Relaxed point defects in MgBeSn2As4 (I-4)

Each is one defect in a periodic cell, named by the atoms that it adds and removes. Nearby atoms may have rearranged, and its site needn't be the most stable one. Unless it was free, the lattice is the bulk crystal's, which may come from another functional.

One interstitial Ni atom (As24Be6Mg6NiSn12, charge +2, atomic moments summing to 1.6 μB), loosely relaxed in HSE06:
49
Lattice="2.8934 -8.6802 -5.8646 2.8934 8.6802 -5.8646 8.6802 -2.8934 5.8646" pbc="T T T"
Be 5.795 -2.909 -8.854
Sn 8.504 -0.045 -8.801
As 4.485 1.603 -7.462
As 4.552 -4.123 -7.384
As 7.016 -1.655 -7.41
Sn 5.834 -5.786 -5.852
Mg 2.901 -2.881 -5.851
Mg 8.672 -2.912 -5.894
Sn 5.764 0.01 -5.861
Mg 2.924 2.912 -5.895
Mg 2.928 8.572 -5.836
Sn 11.571 -0.044 -5.725
As 4.148 -7.089 -4.347
As 7.414 -4.459 -4.276
As 13.124 -4.521 -4.286
As 9.925 -1.377 -4.256
As 4.186 -1.307 -4.282
As 7.437 1.306 -4.344
As 4.233 4.488 -4.319
As 10.044 -7.045 -4.226
Ni 8.878 -8.903 -3.156
Be 2.894 -5.805 -2.96
Sn 5.817 -2.859 -2.951
Be 2.927 0.013 -2.957
Be 8.669 -0.004 -2.958
Sn 5.834 2.89 -2.995
Be 8.711 -5.691 -2.93
Sn 11.569 -2.911 -2.909
As 7.492 -7.292 -1.721
As 4.28 -4.548 -1.642
As 1.601 -1.276 -1.624
As 7.377 -1.261 -1.562
As 4.217 1.324 -1.61
As 10.008 1.264 -1.621
As 7.363 4.513 -1.606
As 10.017 -10.287 -1.53
As 9.99 -4.486 -1.528
Mg 5.874 -5.836 -0.072
Sn 2.89 -2.963 -0.144
Mg 5.758 0.026 -0.055
Sn 8.705 2.891 -0.108
Sn 8.691 -2.852 0.008
As 7.077 -4.206 1.53
As 10.306 -7.345 1.597
As 4.369 -1.628 1.604
As 10.333 -1.564 1.567
Sn 8.676 -5.768 2.905
Be 5.78 -2.92 2.893
Sn 8.847 0.041 2.977

One interstitial Ni atom (As24Be6Mg6NiSn12, charge +1, atomic moments summing to 0.9 μB), loosely relaxed in HSE06:
49
Lattice="2.8934 -8.6802 -5.8646 2.8934 8.6802 -5.8646 8.6802 -2.8934 5.8646" pbc="T T T"
Be 5.794 -2.899 -8.835
Sn 8.601 -0.03 -8.809
As 4.481 1.604 -7.463
As 4.514 -4.138 -7.416
As 7.062 -1.633 -7.434
Sn 5.814 -5.776 -5.868
Mg 2.899 -2.88 -5.859
Mg 8.676 -2.909 -5.885
Sn 5.778 0.003 -5.879
Mg 2.906 2.889 -5.888
Sn 11.6 -0.05 -5.775
Mg 2.955 8.589 -5.838
As 4.175 -7.088 -4.326
As 10.026 -7.02 -4.259
As 7.403 -4.469 -4.277
As 13.144 -4.51 -4.295
As 9.946 -1.35 -4.272
As 4.19 -1.299 -4.288
As 7.412 1.307 -4.329
As 4.201 4.473 -4.313
Ni 8.913 -8.92 -3.15
Be 2.899 -5.802 -2.96
Be 2.918 0.007 -2.951
Be 8.671 -0.003 -2.961
Sn 5.81 2.889 -2.969
Be 8.712 -5.722 -2.937
Sn 5.805 -2.869 -2.941
Sn 11.571 -2.908 -2.921
As 7.448 -7.194 -1.629
As 4.271 -4.552 -1.628
As 1.606 -1.3 -1.614
As 7.368 -1.259 -1.574
As 4.213 1.31 -1.595
As 10.012 1.266 -1.621
As 7.361 4.512 -1.608
As 10.038 -10.314 -1.519
As 9.99 -4.484 -1.545
Sn 2.887 -2.98 -0.113
Sn 8.709 2.895 -0.098
Mg 5.861 -5.831 -0.047
Sn 8.675 -2.862 -0.004
Mg 5.771 0.022 -0.029
As 7.073 -4.196 1.546
As 10.305 -7.355 1.588
As 4.401 -1.631 1.557
As 10.309 -1.586 1.566
Sn 8.678 -5.775 2.907
Be 5.774 -2.897 2.894
Sn 8.78 0.024 2.946

One interstitial Ni atom (As24Be6Mg6NiSn12), relaxed in HSE06:
49
Lattice="2.8934 -8.6802 -5.8646 2.8934 8.6802 -5.8646 8.6802 -2.8934 5.8646" pbc="T T T"
Be 5.751 -2.9 -8.8
Sn 8.667 0.014 -8.756
As 7.054 -1.589 -7.426
As 4.455 1.662 -7.411
As 4.538 -4.147 -7.346
Mg 2.897 -2.867 -5.853
Mg 8.644 -2.886 -5.865
Sn 5.767 0.033 -5.859
Mg 8.666 2.911 -5.856
Sn 5.804 -5.823 -5.83
Sn 5.78 5.794 -5.842
As 4.16 -7.11 -4.267
As 9.925 -7.077 -4.277
As 7.379 -4.459 -4.267
As 13.16 -4.421 -4.274
As 4.185 -1.299 -4.271
As 9.948 -1.294 -4.307
As 7.371 1.341 -4.274
As 4.167 4.489 -4.269
Ni 12.032 -6.347 -3.488
Be 8.669 0.01 -2.965
Be 2.881 -5.771 -2.931
Be 8.662 -5.757 -2.929
Sn 5.783 -2.88 -2.912
Sn 11.557 -2.832 -2.912
Be 2.909 -0.014 -2.922
Sn 5.767 2.913 -2.91
Sn 11.573 2.905 -2.917
As 7.364 -7.043 -1.56
As 4.188 -4.483 -1.562
As 10 -4.486 -1.576
As 1.589 -1.287 -1.561
As 7.396 -1.284 -1.577
As 4.211 1.272 -1.554
As 9.973 1.289 -1.602
As 7.349 4.548 -1.589
As 9.959 -10.286 -1.546
Sn 8.645 2.903 -0.078
Sn 8.672 -8.644 0.006
Sn 8.694 -2.889 0.01
Mg 0.008 0.001 -0.016
Mg 5.826 -0.015 0
Mg 11.527 0.039 0.032
As 10.288 -7.342 1.582
As 7.076 -4.195 1.582
As 4.489 -1.55 1.589
As 10.308 -1.6 1.604
Be 5.782 -2.875 2.91
Sn 8.706 -0.056 2.982

One interstitial Ni atom (As24Be6Mg6NiSn12, charge +4), loosely relaxed in HSE06:
49
Lattice="2.8934 -8.6802 -5.8646 2.8934 8.6802 -5.8646 8.6802 -2.8934 5.8646" pbc="T T T"
Be 5.725 -2.904 -8.801
Sn 8.612 -0.03 -8.739
As 4.489 1.626 -7.451
As 4.523 -4.387 -7.439
As 7.047 -1.668 -7.406
Mg 8.688 -2.877 -5.866
Sn 5.796 0.04 -5.89
Sn 11.504 0.01 -5.861
Sn 5.775 -5.809 -5.539
As 9.879 -7.031 -4.368
As 7.464 1.349 -4.363
As 13.184 -4.491 -4.274
As 4.193 -1.26 -4.329
As 9.941 -1.311 -4.28
As 4.077 -7.188 -4.224
As 7.433 -4.39 -4.215
As 4.309 4.538 -4.244
Ni 2.713 3.178 -3.25
Be 2.858 -5.77 -2.953
Sn 11.601 -2.85 -2.979
Be 2.851 -0.049 -2.975
Be 8.688 0.041 -2.983
Be 8.639 -5.795 -2.927
Sn 5.747 -2.844 -2.945
Sn 5.991 2.954 -2.947
As 3.918 1.677 -1.811
As 10.027 -4.483 -1.668
As 7.298 -1.165 -1.654
As 9.868 -10.344 -1.551
As 7.343 -7.081 -1.597
As 4.21 -4.51 -1.63
As 1.513 -1.242 -1.638
As 9.961 1.345 -1.636
As 7.455 4.613 -1.558
Sn 2.877 -2.859 -0.194
Sn 8.67 -2.83 -0.2
Mg 11.523 0.014 -0.144
Mg 5.847 -5.693 -0.048
Mg 11.502 -5.716 0.042
Mg 5.679 -0.013 0.004
Sn 8.704 2.926 -0.019
Mg 11.525 5.76 -0.024
As 10.282 -7.388 1.524
As 7.193 -4.081 1.541
As 4.354 -1.601 1.561
As 10.186 -1.538 1.663
Be 5.773 -2.866 2.792
Sn 8.695 -5.786 2.854
Sn 8.422 -0.008 2.916

One interstitial Ni atom (As24Be6Mg6NiSn12, charge +3, atomic moments summing to 1.1 μB), loosely relaxed in HSE06:
49
Lattice="2.8934 -8.6802 -5.8646 2.8934 8.6802 -5.8646 8.6802 -2.8934 5.8646" pbc="T T T"
Be 5.775 -2.858 -8.786
Sn 8.653 0.011 -8.799
As 4.426 -4.246 -7.452
As 7.067 -1.592 -7.455
As 4.483 1.609 -7.475
Mg 8.676 -2.869 -5.882
Sn 5.779 0.029 -5.858
Sn 11.512 0.031 -5.855
Sn 5.744 -5.755 -5.728
As 4.12 -7.123 -4.274
As 9.892 -7.049 -4.339
As 13.192 -4.461 -4.284
As 7.396 -4.414 -4.282
As 4.156 -1.289 -4.337
As 9.938 -1.303 -4.291
As 7.437 1.33 -4.34
As 4.284 4.529 -4.314
Ni 2.821 3.071 -3.16
Be 2.862 -5.764 -2.967
Sn 5.754 -2.851 -2.968
Sn 11.569 -2.869 -2.961
Be 2.841 -0.035 -2.982
Be 8.672 0.018 -2.953
Be 8.645 -5.765 -2.944
Sn 5.926 2.926 -2.931
As 4.085 1.462 -1.684
As 9.882 -10.301 -1.551
As 7.348 -7.061 -1.609
As 4.195 -4.492 -1.644
As 9.968 -4.459 -1.634
As 1.535 -1.25 -1.62
As 7.299 -1.205 -1.632
As 9.96 1.346 -1.634
As 7.432 4.546 -1.574
Sn 8.61 -2.852 -0.121
Sn 2.932 -2.828 -0.133
Mg 11.536 0.004 -0.093
Mg 5.797 -5.731 -0.04
Mg 11.499 -5.74 -0.011
Mg 5.701 0.041 -0.039
Sn 8.699 2.91 0.029
As 10.268 -7.361 1.54
As 7.089 -4.148 1.54
As 4.449 -1.561 1.543
As 10.172 -1.571 1.606
Sn 8.679 -5.76 2.873
Be 5.776 -2.868 2.872
Sn 8.477 -0.016 2.927
Mg 8.648 -2.881 5.843
